Relaxed crystal structures

Ba2CdCl6 (P21/c), relaxed in r2SCAN+rVV10:
{"group": "P2_1/c", "cell": {"a": 6.513, "b": 8.124, "c": 11.405, "beta": 122.7}, "sites": [["Ba", "4e", 0.2893, 0.1084, 0.7399], ["Cd", "2a", 0, 0, 0], ["Cl", "4e", 0.1663, 0.0251, 0.2613], ["Cl", "4e", 0.2057, 0.7014, 0.0525], ["Cl", "4e", 0.3869, 0.1639, 0.0493]]}

BaCaCl4 (P2/c), relaxed in r2SCAN+rVV10:
{"group": "P2/c", "cell": {"a": 6.976, "b": 7.204, "c": 7.204, "beta": 99.14}, "sites": [["Ba", "2e", 0, 0.2327, 0.25], ["Ca", "2f", 0.5, 0.6773, 0.25], ["Cl", "4g", 0.2548, 0.0625, 0.5943], ["Cl", "4g", 0.258, 0.4467, 0.9922]]}

BaCdCl4 (I41/a), relaxed in r2SCAN+rVV10:
{"group": "I4_1/a", "origin": 2, "cell": {"a": 6.89, "c": 14.792}, "sites": [["Ba", "4a", 0, 0.25, 0.125], ["Cd", "4b", 0, 0.25, 0.625], ["Cl", "16f", 0.1737, 0.0025, 0.2855]]}

Cs2BaCl4 (I-42d), relaxed in r2SCAN+rVV10:
{"group": "I-42d", "cell": {"a": 9.694, "c": 9.991}, "sites": [["Cs", "8d", 0.3913, 0.25, 0.125], ["Ba", "4a", 0, 0, 0], ["Cl", "16e", 0.0706, 0.1847, 0.2823]]}

BaHCl3 (P21/c), relaxed in r2SCAN+rVV10:
{"group": "P2_1/c", "cell": {"a": 6.714, "b": 8.369, "c": 10.975, "beta": 124.55}, "sites": [["Ba", "4e", 0.164, 0.1223, 0.2387], ["H", "4e", 0.2747, 0.5606, 0.109], ["Cl", "4e", 0.1088, 0.1709, 0.9445], ["Cl", "4e", 0.2936, 0.6587, 0.9652], ["Cl", "4e", 0.334, 0.0005, 0.7428]]}

BaHCl3 (P21/m), relaxed in r2SCAN+rVV10:
{"group": "P2_1/m", "cell": {"a": 7.953, "b": 5.011, "c": 7.853, "beta": 119.53}, "sites": [["Ba", "2e", 0.399, 0.25, 0.6939], ["H", "2e", 0.8547, 0.25, 0.3957], ["Cl", "2e", 0.3706, 0.25, 0.2935], ["Cl", "2e", 0.7237, 0.25, 0.1279], ["Cl", "2e", 0.9175, 0.25, 0.5936]]}

BaThCl6 (P-6), relaxed in r2SCAN+rVV10:
{"group": "P-6", "cell": {"a": 7.655, "c": 4.464}, "sites": [["Ba", "1c", "1/3", "2/3", 0], ["Th", "1f", "2/3", "1/3", 0.5], ["Cl", "3j", 0.401, 0.2933, 0], ["Cl", "3k", 0.623, 0.6755, 0.5]]}

BaCdCl4 (P4/nbm), relaxed in r2SCAN+rVV10:
{"group": "P4/nbm", "origin": 2, "cell": {"a": 7.244, "c": 6.633}, "sites": [["Ba", "2a", 0.25, 0.25, 0], ["Cd", "2d", 0.75, 0.25, 0.5], ["Cl", "8m", 0.0647, 0.9353, 0.2548]]}
